Relaxed structures: I4/mmm La2O2Te(101) on I41/amd YPO4(100)

3 cells of La2O2Te(101) on 2 of YPO4(100), with [13-1] along [01-1]; the film is strained by +0.1% and −2.4% in the plane and +0.9% along its normal. The learned potential PET-MAD placed the film on the substrate, for up to three pairs of terminations. DFT then relaxed up to 6 Å on each side of the interface, with the rest of the substrate held and the rest of the film rigid, and the same atoms of each slab alone.

The interface (30 La, 126 O, 24 P, 15 Te and 24 Y atoms), relaxed in r2SCAN+rVV10:
219
Lattice="6.0219 6.8611 0 -6.0219 6.8611 0 0 0 53.76" pbc="T T F"
O -0.992 3.429 7.028
O -0.516 6.861 7.027
O 5.505 6.861 7.027
O -0.992 10.29 7.028
O 1.023 2.244 8.138
P 0.017 3.43 8.148
O 1.021 4.618 8.134
O -2.529 5.674 8.136
O 3.493 5.674 8.136
P -1.525 6.861 8.149
P 4.497 6.861 8.149
O -2.53 8.047 8.139
O 3.492 8.047 8.139
O 1.023 9.105 8.138
P 0.017 10.291 8.148
O 1.021 11.479 8.134
Y -2.919 3.431 8.272
Y -4.612 6.861 8.269
Y 1.41 6.861 8.269
Y -2.919 10.292 8.272
O -0.873 3.432 9.438
O -0.633 6.86 9.437
O 5.389 6.86 9.437
O -0.873 10.293 9.438
O 2.481 3.433 10.455
O -3.989 6.859 10.455
O 2.033 6.859 10.455
O 2.481 10.294 10.455
O 0.559 2.226 11.657
Y -1.488 3.431 11.651
P 1.514 3.431 11.656
O 0.558 4.636 11.66
O -2.064 5.656 11.659
O 3.958 5.656 11.659
P -3.02 6.861 11.655
Y -0.018 6.862 11.652
P 3.001 6.861 11.655
Y 6.004 6.862 11.652
O -2.066 8.067 11.657
O 3.956 8.067 11.657
O 0.559 9.087 11.657
Y -1.488 10.293 11.651
P 1.514 10.292 11.656
O 0.558 11.497 11.66
O 2.462 3.431 12.866
O -3.968 6.861 12.866
O 2.054 6.861 12.866
O 2.462 10.292 12.866
O -0.957 3.43 13.889
O -0.549 6.861 13.889
O 5.473 6.861 13.889
O -0.957 10.292 13.889
O 0.956 2.227 15.093
Y -3.011 3.431 15.093
P 0 3.431 15.093
Y 3.011 3.431 15.093
O 0.956 4.634 15.093
O -2.462 5.658 15.093
O 3.56 5.658 15.093
Y -4.516 6.861 15.093
P -1.506 6.861 15.093
Y 1.505 6.861 15.093
P 4.516 6.861 15.093
O -2.462 8.065 15.093
O 3.56 8.065 15.093
O 0.956 9.088 15.093
P 0 10.292 15.093
O 0.956 11.495 15.093
O -0.957 3.43 16.296
O -0.549 6.861 16.296
O 5.473 6.861 16.296
O -0.957 10.292 16.296
O 2.462 3.431 17.32
O -3.968 6.861 17.32
O 2.054 6.861 17.32
O 2.462 10.292 17.32
Y 0 0 18.523
O 0.549 2.227 18.523
Y -1.506 3.43 18.523
P 1.506 3.431 18.523
O 0.549 4.634 18.523
O -2.054 5.658 18.523
O 3.967 5.658 18.523
P -3.011 6.861 18.523
Y 0 6.861 18.523
P 3.011 6.861 18.523
O -2.054 8.065 18.523
O 3.967 8.065 18.523
O 0.549 9.088 18.523
Y -1.506 10.292 18.523
P 1.505 10.292 18.523
O 0.549 11.495 18.523
O 2.462 3.431 19.727
O -3.968 6.861 19.727
O 2.054 6.861 19.727
O 2.462 10.292 19.727
O -0.957 3.43 20.75
O -0.549 6.861 20.75
O 5.473 6.861 20.75
O -0.957 10.292 20.75
O 3.554 5.66 21.95
Y -4.508 6.853 21.936
P 4.511 6.86 21.949
Y 2.998 10.294 21.912
O 0.952 2.216 21.953
P 0.003 3.427 21.954
O 0.955 4.635 21.96
O -2.457 5.649 21.952
P -1.498 6.853 21.958
Y 1.517 6.866 21.97
O -2.453 8.056 21.974
O 3.559 8.069 21.954
O 0.944 9.089 21.973
Y -3.008 10.286 22.009
P -0.024 10.296 21.979
O 0.947 11.5 21.953
O -0.961 3.423 23.162
O -0.529 6.825 23.163
O 5.466 6.866 23.165
O -0.985 10.315 23.176
O 2.455 10.349 24.09
O 2.325 3.402 24.209
O 2.153 6.832 24.232
O -3.949 6.856 24.153
O 0.528 9.072 25.201
Y -1.608 3.474 25.319
Y -5.975 6.834 25.312
P 1.467 10.283 25.28
O 0.514 11.495 25.335
O -2.061 5.668 25.428
P -3.018 6.882 25.392
Y 0.027 6.854 25.355
O -2.011 8.045 25.38
P 1.447 3.422 25.47
O 0.466 4.631 25.492
P 3.009 6.894 25.524
O 0.412 2.246 25.55
O 3.992 5.703 25.626
O 4.033 8.075 25.558
Y -1.514 10.283 25.642
O 2.382 10.211 26.489
O 2.431 3.386 26.622
O -3.985 6.982 26.565
O 1.966 7.023 26.632
O -0.933 9.634 27.621
La -2.949 8.66 28.527
La 1.232 8.855 28.485
La -0.861 1.745 28.822
O 1.082 2.81 28.964
O 3.256 9.755 28.955
Te -0.805 6.322 29.582
Te -4.899 6.245 29.926
Te 3.154 6.316 29.975
O -2.727 9.476 30.72
O 1.027 9.516 30.71
O -0.853 2.596 30.91
La -2.871 3.794 31.085
La 1.185 3.777 31.054
La -0.87 10.744 31.293
La -2.851 7.73 32.429
La 1.148 7.738 32.412
La 5.167 7.721 32.492
O 1.204 2.058 32.783
O -0.854 8.94 32.809
O 3.115 8.933 32.788
Te -0.852 5.163 33.782
Te 3.162 5.163 33.782
Te 1.155 12.024 33.782
O -0.852 1.408 34.769
O -2.859 8.269 34.769
O 1.155 8.269 34.769
La 1.154 2.572 35.136
La -0.853 9.433 35.136
La 3.162 9.433 35.136
La -2.86 6.519 36.389
La 1.155 6.519 36.389
La 5.17 6.519 36.389
O -4.867 7.681 36.758
O -0.853 7.681 36.758
O 3.162 7.681 36.758
Te -0.852 3.927 37.739
Te 3.162 3.927 37.739
Te 1.155 10.788 37.739
O -2.859 7.033 38.726
O 1.155 7.033 38.726
O 5.17 7.033 38.726
La 1.154 1.336 39.093
La -0.853 8.197 39.093
La 3.162 8.197 39.093
La -2.86 5.283 40.346
La 1.155 5.283 40.346
La -0.852 12.144 40.346
O -4.867 6.444 40.716
O -0.853 6.444 40.716
O 3.162 6.444 40.716
Te -0.852 2.69 41.696
Te -2.86 9.551 41.696
Te 1.155 9.551 41.696
O -2.858 5.807 42.673
O 1.156 5.807 42.673
O -0.851 12.668 42.673
La -4.868 7.02 42.981
La -0.853 7.02 42.981
La 3.162 7.02 42.981
La -2.857 4.079 44.364
La 1.158 4.079 44.364
La -0.849 10.94 44.364
O -0.85 5.28 44.632
O 3.165 5.28 44.632
O 1.158 12.141 44.632
Te -0.85 1.588 45.653
Te -2.858 8.449 45.653
Te 1.157 8.449 45.653
O -2.856 4.966 46.617
O 1.158 4.966 46.617
O -0.849 11.828 46.617
La -4.865 6.009 46.745
La -0.85 6.009 46.745
La 3.164 6.009 46.745

The strained slab of I4/mmm La2O2Te(101) alone (30 La, 30 O and 15 Te atoms), relaxed in r2SCAN+rVV10:
75
Lattice="6.0219 6.8611 0 -6.0219 6.8611 0 0 0 32" pbc="T T F"
La -0.624 1.667 6.976
La -2.631 8.528 6.977
La 1.384 8.528 6.976
O 1.384 2.71 7.083
O -0.624 9.571 7.082
O 3.391 9.571 7.082
Te -4.638 6.124 8.11
Te -0.624 6.124 8.11
Te 3.391 6.124 8.11
O -0.624 2.409 9.085
O -2.631 9.271 9.085
O 1.384 9.271 9.085
La -2.631 3.609 9.348
La 1.384 3.609 9.348
La -0.624 10.47 9.349
La -2.631 7.524 10.736
La 1.384 7.524 10.736
La 5.398 7.524 10.737
O 1.384 1.883 11.058
O -0.624 8.744 11.058
O 3.391 8.744 11.058
Te -0.624 4.985 12.042
Te 3.391 4.985 12.042
Te 1.384 11.846 12.042
O -0.623 1.23 13.029
O -2.631 8.091 13.029
O 1.384 8.091 13.029
La 1.383 2.394 13.395
La -0.624 9.255 13.395
La 3.39 9.255 13.395
La -2.631 6.341 14.648
La 1.384 6.341 14.648
La 5.398 6.341 14.648
O -4.638 7.502 15.018
O -0.624 7.502 15.018
O 3.391 7.503 15.018
Te -0.624 3.748 15.999
Te -2.631 10.609 15.999
Te 1.384 10.609 15.999
O -2.631 6.854 16.986
O 1.384 6.854 16.986
O 5.399 6.854 16.986
La -4.639 8.018 17.353
La -0.624 8.018 17.353
La 3.39 8.018 17.353
La -2.631 5.104 18.605
La 1.384 5.104 18.605
La -0.623 11.965 18.605
O -4.638 6.266 18.975
O -0.624 6.266 18.975
O 3.391 6.266 18.975
Te -0.624 2.512 19.956
Te -2.631 9.373 19.956
Te 1.384 9.373 19.956
O -2.629 5.628 20.932
O 1.385 5.628 20.932
O -0.622 12.489 20.932
La -4.639 6.842 21.241
La -0.624 6.842 21.241
La 3.391 6.842 21.241
La -2.628 3.9 22.623
La 1.387 3.9 22.623
La -0.62 10.761 22.623
O -0.621 5.102 22.892
O 3.394 5.102 22.892
O 1.386 11.963 22.892
Te -0.621 1.409 23.913
Te -2.629 8.271 23.913
Te 1.386 8.271 23.913
O -2.627 4.788 24.877
O 1.387 4.788 24.877
O -0.62 11.649 24.877
La -4.636 5.831 25.004
La -0.622 5.831 25.004
La 3.393 5.831 25.004
